Relaxed structures from a DFT study of SiH2CH3 adsorbed on Si-terminated MnP-type RhSi(011) (axes b < a < c)

They can include metastable forms and reference structures, such as a clean host or a free molecule. Learned potentials proposed many of the starting structures, and made any amorphous part.

A slab (CH5Rh48Si49), relaxed in rev-vdW-DF2 with the first 48 atoms held:
103
Lattice="13.2151 0 0 -5.5688 11.9845 0 0 0 25" pbc="T T F"
Si 12.645 1.027 6
Si 5.431 1.414 6
Si 7.949 4.023 6
Si 0.735 4.41 6
Si 3.253 7.019 6
Si 9.255 7.406 6
Si -1.443 10.016 6
Si 4.559 10.403 6
Rh 10.353 0.718 6.726
Rh 1.421 2.201 6.726
Rh 5.657 3.714 6.726
Rh 9.94 5.197 6.726
Rh 0.961 6.71 6.726
Rh 5.244 8.194 6.726
Rh -3.735 9.707 6.726
Rh 0.548 11.19 6.726
Rh 3.475 0.243 6.992
Rh 7.711 1.756 6.992
Rh -1.221 3.239 6.992
Rh 3.015 4.752 6.992
Rh 7.298 6.235 6.992
Rh -1.681 7.748 6.992
Rh 2.602 9.231 6.992
Rh 6.838 10.744 6.992
Si 3.701 2.543 7.718
Si 9.702 2.93 7.718
Si -0.995 5.539 7.718
Si 5.006 5.926 7.718
Si 7.524 8.535 7.718
Si 0.31 8.922 7.718
Si 2.828 11.531 7.718
Si -4.386 11.918 7.718
Si 0.161 2.173 8.795
Si 6.162 2.559 8.795
Si 8.68 5.169 8.795
Si 1.466 5.556 8.795
Si 3.984 8.165 8.795
Si -3.23 8.552 8.795
Si -0.712 11.161 8.795
Si 5.289 11.548 8.795
Rh 6.848 0.35 9.521
Rh 11.084 1.863 9.521
Rh 2.152 3.346 9.521
Rh 6.388 4.859 9.521
Rh -2.544 6.343 9.521
Rh 1.692 7.856 9.521
Rh 5.975 9.339 9.521
Rh -3.004 10.852 9.521
Rh 4.223 1.397 9.738
Rh 8.441 2.916 9.73
Rh -0.469 4.397 9.74
Rh 3.743 5.905 9.724
Rh 8.035 7.392 9.735
Rh -0.952 8.909 9.725
Rh 7.572 11.907 9.738
Rh 3.343 10.38 9.765
Si 9.124 0.719 10.475
Si 1.934 1.082 10.489
Si 4.435 3.703 10.485
Si 10.448 4.079 10.485
Si -0.273 6.705 10.465
Si 5.711 7.083 10.543
Si 8.256 9.696 10.485
Si 1.04 10.082 10.466
Si 2.345 6.779 11.616
Si 4.785 9.46 11.639
Si 5.631 0.476 11.661
Si 11.727 0.805 11.665
Si 0.939 3.455 11.66
Si 7.02 3.801 11.653
Si 9.429 6.458 11.655
Si -2.36 9.797 11.66
Rh 3.343 0.174 12.282
Rh 7.722 1.595 12.275
Rh -1.367 3.174 12.272
Rh 3.036 4.591 12.266
Rh 7.12 6.181 12.27
Rh -1.684 7.573 12.254
Rh 6.852 10.575 12.287
Rh 2.504 9.111 12.353
Rh 0.738 1.173 12.517
Rh 5.026 2.648 12.512
Rh 9.239 4.169 12.508
Rh 0.332 5.637 12.472
Rh 8.859 8.64 12.506
Rh -0.117 10.145 12.511
Rh 4.15 11.629 12.477
Rh 4.535 7.205 12.781
Si 9.954 1.954 13.035
Si -1.979 5.348 13.038
Si 0.525 7.924 13.021
Si -4.125 10.945 13.044
Si 1.847 11.36 13.038
Si 2.73 2.354 13.062
Si 5.273 4.938 13.058
Si 6.597 8.353 13.082
H 4.146 6.995 14.513
Si 3.077 8.259 14.5
H 1.935 7.477 15.126
H 4.533 10.083 15.362
C 3.711 9.482 15.779
H 2.903 10.166 16.078
H 4.068 8.953 16.675

A slab (CH5Rh48Si49), relaxed in rev-vdW-DF2 with the first 48 atoms held:
103
Lattice="13.2151 0 0 -5.5688 11.9845 0 0 0 25" pbc="T T F"
Si 12.645 1.027 6
Si 5.431 1.414 6
Si 7.949 4.023 6
Si 0.735 4.41 6
Si 3.253 7.019 6
Si 9.255 7.406 6
Si -1.443 10.016 6
Si 4.559 10.403 6
Rh 10.353 0.718 6.726
Rh 1.421 2.201 6.726
Rh 5.657 3.714 6.726
Rh 9.94 5.197 6.726
Rh 0.961 6.71 6.726
Rh 5.244 8.194 6.726
Rh -3.735 9.707 6.726
Rh 0.548 11.19 6.726
Rh 3.475 0.243 6.992
Rh 7.711 1.756 6.992
Rh -1.221 3.239 6.992
Rh 3.015 4.752 6.992
Rh 7.298 6.235 6.992
Rh -1.681 7.748 6.992
Rh 2.602 9.231 6.992
Rh 6.838 10.744 6.992
Si 3.701 2.543 7.718
Si 9.702 2.93 7.718
Si -0.995 5.539 7.718
Si 5.006 5.926 7.718
Si 7.524 8.535 7.718
Si 0.31 8.922 7.718
Si 2.828 11.531 7.718
Si -4.386 11.918 7.718
Si 0.161 2.173 8.795
Si 6.162 2.559 8.795
Si 8.68 5.169 8.795
Si 1.466 5.556 8.795
Si 3.984 8.165 8.795
Si -3.23 8.552 8.795
Si -0.712 11.161 8.795
Si 5.289 11.548 8.795
Rh 6.848 0.35 9.521
Rh 11.084 1.863 9.521
Rh 2.152 3.346 9.521
Rh 6.388 4.859 9.521
Rh -2.544 6.343 9.521
Rh 1.692 7.856 9.521
Rh 5.975 9.339 9.521
Rh -3.004 10.852 9.521
Rh 4.219 1.394 9.73
Rh 8.45 2.912 9.735
Rh -0.476 4.394 9.738
Rh 3.749 5.921 9.74
Rh 8.044 7.385 9.725
Rh -0.949 8.913 9.738
Rh 3.341 10.377 9.724
Rh 7.568 11.9 9.764
Si 9.15 0.674 10.543
Si 1.94 1.087 10.475
Si 4.429 3.703 10.485
Si 10.446 4.083 10.486
Si -0.271 6.704 10.489
Si 5.759 7.072 10.465
Si 8.269 9.686 10.466
Si 1.053 10.077 10.485
Si 11.695 0.836 11.639
Si 4.723 9.478 11.617
Si 5.621 0.478 11.652
Si 0.921 3.484 11.666
Si 7.016 3.782 11.655
Si 9.443 6.482 11.66
Si 2.301 6.802 11.66
Si -2.377 9.801 11.661
Rh 3.324 0.184 12.275
Rh 7.737 1.572 12.27
Rh -1.38 3.181 12.288
Rh 3.018 4.592 12.272
Rh 7.141 6.158 12.254
Rh -1.687 7.599 12.282
Rh 2.448 9.182 12.266
Rh 6.771 10.604 12.35
Rh 0.715 1.174 12.479
Rh 5.02 2.646 12.508
Rh 9.235 4.185 12.506
Rh 0.316 5.658 12.517
Rh 4.536 7.171 12.473
Rh 8.813 8.663 12.511
Rh -0.153 10.169 12.512
Rh 4.187 11.644 12.78
Si 2.71 2.361 13.035
Si 5.248 4.953 13.038
Si -1.988 5.366 13.044
Si 6.529 8.31 13.02
Si -4.128 10.955 13.038
Si 9.928 2.012 13.082
Si 0.549 7.962 13.062
Si 1.82 11.357 13.057
Si 5.759 10.77 14.499
H 4.162 11.204 14.512
H 5.534 9.408 15.13
H 12.375 0.877 15.346
C 6.599 11.867 15.772
H 7.557 11.422 16.082
H 5.964 11.982 16.664

A slab (CH5Rh48Si49), relaxed in rev-vdW-DF2 with the first 48 atoms held:
103
Lattice="13.2151 0 0 -5.5688 11.9845 0 0 0 25" pbc="T T F"
Si 12.645 1.027 6
Si 5.431 1.414 6
Si 7.949 4.023 6
Si 0.735 4.41 6
Si 3.253 7.019 6
Si 9.255 7.406 6
Si -1.443 10.016 6
Si 4.559 10.403 6
Rh 10.353 0.718 6.726
Rh 1.421 2.201 6.726
Rh 5.657 3.714 6.726
Rh 9.94 5.197 6.726
Rh 0.961 6.71 6.726
Rh 5.244 8.194 6.726
Rh -3.735 9.707 6.726
Rh 0.548 11.19 6.726
Rh 3.475 0.243 6.992
Rh 7.711 1.756 6.992
Rh -1.221 3.239 6.992
Rh 3.015 4.752 6.992
Rh 7.298 6.235 6.992
Rh -1.681 7.748 6.992
Rh 2.602 9.231 6.992
Rh 6.838 10.744 6.992
Si 3.701 2.543 7.718
Si 9.702 2.93 7.718
Si -0.995 5.539 7.718
Si 5.006 5.926 7.718
Si 7.524 8.535 7.718
Si 0.31 8.922 7.718
Si 2.828 11.531 7.718
Si -4.386 11.918 7.718
Si 0.161 2.173 8.795
Si 6.162 2.559 8.795
Si 8.68 5.169 8.795
Si 1.466 5.556 8.795
Si 3.984 8.165 8.795
Si -3.23 8.552 8.795
Si -0.712 11.161 8.795
Si 5.289 11.548 8.795
Rh 6.848 0.35 9.521
Rh 11.084 1.863 9.521
Rh 2.152 3.346 9.521
Rh 6.388 4.859 9.521
Rh -2.544 6.343 9.521
Rh 1.692 7.856 9.521
Rh 5.975 9.339 9.521
Rh -3.004 10.852 9.521
Rh 4.226 1.397 9.736
Rh 8.438 2.909 9.724
Rh -0.484 4.395 9.734
Rh 3.745 5.914 9.724
Rh -0.947 8.911 9.737
Rh 3.351 10.386 9.737
Rh 7.569 11.903 9.731
Rh 8.037 7.381 9.771
Si 9.129 0.708 10.488
Si 1.929 1.081 10.485
Si 4.428 3.705 10.457
Si 10.406 4.088 10.543
Si -0.264 6.7 10.483
Si 5.739 7.085 10.468
Si 8.253 9.706 10.479
Si 1.062 10.071 10.488
Si 7.057 3.794 11.629
Si 9.478 6.465 11.642
Si 5.638 0.463 11.66
Si 11.716 0.806 11.653
Si 0.907 3.46 11.652
Si 2.336 6.806 11.657
Si 4.761 9.47 11.661
Si -2.36 9.796 11.665
Rh 3.01 4.577 12.237
Rh 3.331 0.179 12.272
Rh 7.733 1.6 12.275
Rh -1.394 3.182 12.269
Rh -1.663 7.581 12.283
Rh 2.471 9.166 12.28
Rh 6.851 10.585 12.279
Rh 7.207 6.119 12.417
Rh 0.722 1.174 12.508
Rh 5.027 2.643 12.471
Rh 0.345 5.645 12.502
Rh 4.58 7.158 12.507
Rh 8.85 8.638 12.483
Rh -0.133 10.164 12.516
Rh 4.155 11.639 12.515
Rh 9.246 4.209 12.773
Si 2.719 2.354 13.035
Si 5.215 4.936 12.97
Si 0.572 7.952 13.042
Si -4.131 10.944 13.038
Si 9.972 1.943 13.065
Si -1.914 5.36 13.071
Si 6.545 8.37 13.05
Si 1.857 11.345 13.062
H 8.902 4.056 14.521
Si 7.989 5.436 14.566
H 8.868 6.438 15.25
H 6.184 3.944 15.484
C 6.724 4.838 15.836
H 5.988 5.626 16.058
H 7.24 4.574 16.772

A slab (CH5Rh48Si49), relaxed in rev-vdW-DF2 with the first 48 atoms held:
103
Lattice="13.2151 0 0 -5.5688 11.9845 0 0 0 25" pbc="T T F"
Si 12.645 1.027 6
Si 5.431 1.414 6
Si 7.949 4.023 6
Si 0.735 4.41 6
Si 3.253 7.019 6
Si 9.255 7.406 6
Si -1.443 10.016 6
Si 4.559 10.403 6
Rh 10.353 0.718 6.726
Rh 1.421 2.201 6.726
Rh 5.657 3.714 6.726
Rh 9.94 5.197 6.726
Rh 0.961 6.71 6.726
Rh 5.244 8.194 6.726
Rh -3.735 9.707 6.726
Rh 0.548 11.19 6.726
Rh 3.475 0.243 6.992
Rh 7.711 1.756 6.992
Rh -1.221 3.239 6.992
Rh 3.015 4.752 6.992
Rh 7.298 6.235 6.992
Rh -1.681 7.748 6.992
Rh 2.602 9.231 6.992
Rh 6.838 10.744 6.992
Si 3.701 2.543 7.718
Si 9.702 2.93 7.718
Si -0.995 5.539 7.718
Si 5.006 5.926 7.718
Si 7.524 8.535 7.718
Si 0.31 8.922 7.718
Si 2.828 11.531 7.718
Si -4.386 11.918 7.718
Si 0.161 2.173 8.795
Si 6.162 2.559 8.795
Si 8.68 5.169 8.795
Si 1.466 5.556 8.795
Si 3.984 8.165 8.795
Si -3.23 8.552 8.795
Si -0.712 11.161 8.795
Si 5.289 11.548 8.795
Rh 6.848 0.35 9.521
Rh 11.084 1.863 9.521
Rh 2.152 3.346 9.521
Rh 6.388 4.859 9.521
Rh -2.544 6.343 9.521
Rh 1.692 7.856 9.521
Rh 5.975 9.339 9.521
Rh -3.004 10.852 9.521
Rh 4.223 1.395 9.733
Rh 8.445 2.918 9.734
Rh 3.743 5.911 9.729
Rh 8.045 7.385 9.732
Rh -0.952 8.927 9.717
Rh 3.349 10.382 9.731
Rh 7.568 11.909 9.732
Rh -0.448 4.428 9.796
Si -0.273 6.745 10.443
Si 9.125 0.706 10.483
Si 1.931 1.074 10.478
Si 4.429 3.702 10.481
Si 10.454 4.067 10.506
Si 5.749 7.075 10.477
Si 8.25 9.695 10.477
Si 1.063 10.07 10.485
Si 5.621 0.45 11.666
Si 11.701 0.798 11.669
Si 0.911 3.399 11.67
Si 7.015 3.782 11.66
Si 9.433 6.435 11.66
Si 2.29 6.798 11.66
Si 4.735 9.448 11.663
Si -2.384 9.757 11.659
Rh -1.672 7.535 12.224
Rh 3.318 0.147 12.252
Rh 7.707 1.571 12.265
Rh -1.39 3.145 12.325
Rh 2.999 4.559 12.257
Rh 7.131 6.156 12.258
Rh 2.439 9.148 12.264
Rh 6.838 10.56 12.261
Rh 0.719 1.14 12.507
Rh 5.014 2.631 12.5
Rh 9.23 4.158 12.519
Rh 0.322 5.55 12.493
Rh 4.528 7.151 12.498
Rh 8.838 8.611 12.49
Rh -0.166 10.142 12.487
Rh 4.137 11.619 12.496
Si 2.726 2.308 13.042
Si 5.237 4.938 13.015
Si 6.529 8.331 13.037
Si -4.145 10.912 13.04
Si 9.932 1.932 13.06
Si -1.995 5.341 13.076
Si 0.522 7.948 13.133
Si 1.835 11.311 13.057
Si 0.807 5.936 14.754
H 0.782 7.625 14.764
H 3.232 6.233 15.192
C 2.406 5.734 15.718
H -0.345 5.832 15.711
H 2.66 4.666 15.801
H 2.302 6.157 16.728

A slab (CH5Rh48Si49), relaxed in rev-vdW-DF2 with the first 48 atoms held:
103
Lattice="13.2151 0 0 -5.5688 11.9845 0 0 0 25" pbc="T T F"
Si 12.645 1.027 6
Si 5.431 1.414 6
Si 7.949 4.023 6
Si 0.735 4.41 6
Si 3.253 7.019 6
Si 9.255 7.406 6
Si -1.443 10.016 6
Si 4.559 10.403 6
Rh 10.353 0.718 6.726
Rh 1.421 2.201 6.726
Rh 5.657 3.714 6.726
Rh 9.94 5.197 6.726
Rh 0.961 6.71 6.726
Rh 5.244 8.194 6.726
Rh -3.735 9.707 6.726
Rh 0.548 11.19 6.726
Rh 3.475 0.243 6.992
Rh 7.711 1.756 6.992
Rh -1.221 3.239 6.992
Rh 3.015 4.752 6.992
Rh 7.298 6.235 6.992
Rh -1.681 7.748 6.992
Rh 2.602 9.231 6.992
Rh 6.838 10.744 6.992
Si 3.701 2.543 7.718
Si 9.702 2.93 7.718
Si -0.995 5.539 7.718
Si 5.006 5.926 7.718
Si 7.524 8.535 7.718
Si 0.31 8.922 7.718
Si 2.828 11.531 7.718
Si -4.386 11.918 7.718
Si 0.161 2.173 8.795
Si 6.162 2.559 8.795
Si 8.68 5.169 8.795
Si 1.466 5.556 8.795
Si 3.984 8.165 8.795
Si -3.23 8.552 8.795
Si -0.712 11.161 8.795
Si 5.289 11.548 8.795
Rh 6.848 0.35 9.521
Rh 11.084 1.863 9.521
Rh 2.152 3.346 9.521
Rh 6.388 4.859 9.521
Rh -2.544 6.343 9.521
Rh 1.692 7.856 9.521
Rh 5.975 9.339 9.521
Rh -3.004 10.852 9.521
Rh 4.221 1.4 9.733
Rh 8.44 2.916 9.73
Rh 3.746 5.914 9.736
Rh 8.036 7.387 9.728
Rh -0.949 8.903 9.731
Rh 3.35 10.387 9.743
Rh 7.57 11.909 9.739
Rh -0.482 4.394 9.764
Si 9.123 0.711 10.481
Si 1.931 1.077 10.472
Si 4.433 3.708 10.49
Si 10.433 4.085 10.465
Si -0.246 6.689 10.534
Si 5.749 7.077 10.482
Si 8.249 9.695 10.488
Si 1.052 10.07 10.481
Si 0.942 3.477 11.597
Si 9.414 6.483 11.621
Si 5.614 0.47 11.663
Si 11.702 0.793 11.655
Si 7.013 3.799 11.656
Si 2.293 6.779 11.666
Si 4.743 9.453 11.666
Si -2.387 9.784 11.654
Rh 3.309 0.17 12.26
Rh 7.711 1.587 12.269
Rh 3.014 4.584 12.285
Rh 7.142 6.166 12.269
Rh -1.669 7.58 12.268
Rh 2.433 9.145 12.276
Rh 6.837 10.575 12.279
Rh -1.322 3.133 12.388
Rh 0.716 1.18 12.502
Rh 5.024 2.648 12.512
Rh 9.254 4.153 12.494
Rh 4.534 7.159 12.496
Rh 8.836 8.639 12.515
Rh -0.161 10.159 12.501
Rh 4.139 11.632 12.5
Rh 0.303 5.572 12.728
Si 2.736 2.339 13.01
Si -2.074 5.418 13.018
Si 6.529 8.34 13.049
Si -4.15 10.947 13.048
Si 1.836 11.333 13.035
Si 9.928 1.943 13.073
Si 5.247 4.953 13.05
Si 0.534 7.954 13.066
Si -0.206 3.686 14.433
H 0.69 5.113 14.379
H 0.96 2.868 14.923
H -2.144 4.622 15.765
C -1.309 3.927 15.947
H 11.472 2.957 16.239
H -0.709 4.307 16.788
